Relaxed surfaces of Ni7Pt (Fm-3m)

Miller indices refer to the conventional cell with roughly a = 7.2 Å. A slab's termination, or an adsorbate's site, needn't be the most stable one. Unless it was free, the lattice is the bulk crystal's, which may come from another functional.

A (111) slab (14 Ni and 2 Pt atoms, net moment 10.5 μB), relaxed in RPBE with the first 8 atoms held:
16
Lattice="5.1306 0 0 -2.5653 4.4433 0 0 0 20.5037" pbc="T T F"
Pt 0 2.962 5.832
Ni 1.283 0.74 5.921
Ni 3.848 0.74 5.921
Ni 2.565 2.962 5.921
Ni 0 0 7.955
Ni 2.565 0 7.955
Ni -1.283 2.222 7.955
Ni 1.283 2.222 7.955
Ni 0 1.478 10.03
Pt 2.565 1.481 10.048
Ni -1.285 3.704 10.03
Ni 1.285 3.704 10.03
Ni 1.256 0.725 12.109
Ni 3.875 0.725 12.109
Ni 0 2.962 12.067
Ni 2.565 2.993 12.109

A (111) slab with C added as an adsorbate (1 C, 14 Ni and 2 Pt atoms, net moment 9.3 μB), relaxed in RPBE with the first 8 atoms held:
17
Lattice="5.1306 0 0 -2.5653 4.4433 0 0 0 20.5037" pbc="T T F"
Pt 0 2.962 5.832
Ni 1.283 0.74 5.921
Ni 3.848 0.74 5.921
Ni 2.565 2.962 5.921
Ni 0 0 7.955
Ni 2.565 0 7.955
Ni -1.283 2.222 7.955
Ni 1.283 2.222 7.955
Ni 0 1.478 9.99
Ni -1.29 3.696 10.048
Ni 1.29 3.696 10.048
Pt 2.565 1.478 10.063
Ni 0 2.999 12.146
Ni 2.565 2.997 12.112
Ni 1.298 0.718 12.186
Ni 3.833 0.718 12.186
C 0 1.506 13.089

A (111) slab with C added as an adsorbate (1 C, 14 Ni and 2 Pt atoms, net moment 9.1 μB), relaxed in RPBE with the first 8 atoms held:
17
Lattice="5.1306 0 0 -2.5653 4.4433 0 0 0 20.5037" pbc="T T F"
Pt 0 2.962 5.832
Ni 1.283 0.74 5.921
Ni 3.848 0.74 5.921
Ni 2.565 2.962 5.921
Ni 0 0 7.955
Ni 2.565 0 7.955
Ni -1.283 2.222 7.955
Ni 1.283 2.222 7.955
Ni 0 1.482 10.024
Ni -1.282 3.702 10.024
Ni 1.282 3.702 10.024
Pt 2.565 1.481 10.07
Ni 0 2.962 12.043
Ni 1.302 0.752 12.217
Ni 3.829 0.752 12.217
Ni 2.565 2.94 12.217
C 0 0 13.137

A (111) slab with C added as an adsorbate (1 C, 14 Ni and 2 Pt atoms, net moment 9.3 μB), relaxed in RPBE with the first 8 atoms held:
17
Lattice="5.1306 0 0 -2.5653 4.4433 0 0 0 20.5037" pbc="T T F"
Pt 0 2.962 5.832
Ni 1.283 0.74 5.921
Ni 3.848 0.74 5.921
Ni 2.565 2.962 5.921
Ni 0 0 7.955
Ni 2.565 0 7.955
Ni -1.283 2.222 7.955
Ni 1.283 2.222 7.955
Pt 2.565 1.481 10.017
Ni 0 1.481 10.061
Ni -1.283 3.703 10.061
Ni 1.283 3.703 10.061
Ni 0 2.962 12.068
Ni 1.245 0.719 12.205
Ni 3.885 0.719 12.205
Ni 2.565 3.005 12.205
C 2.565 1.481 13.113
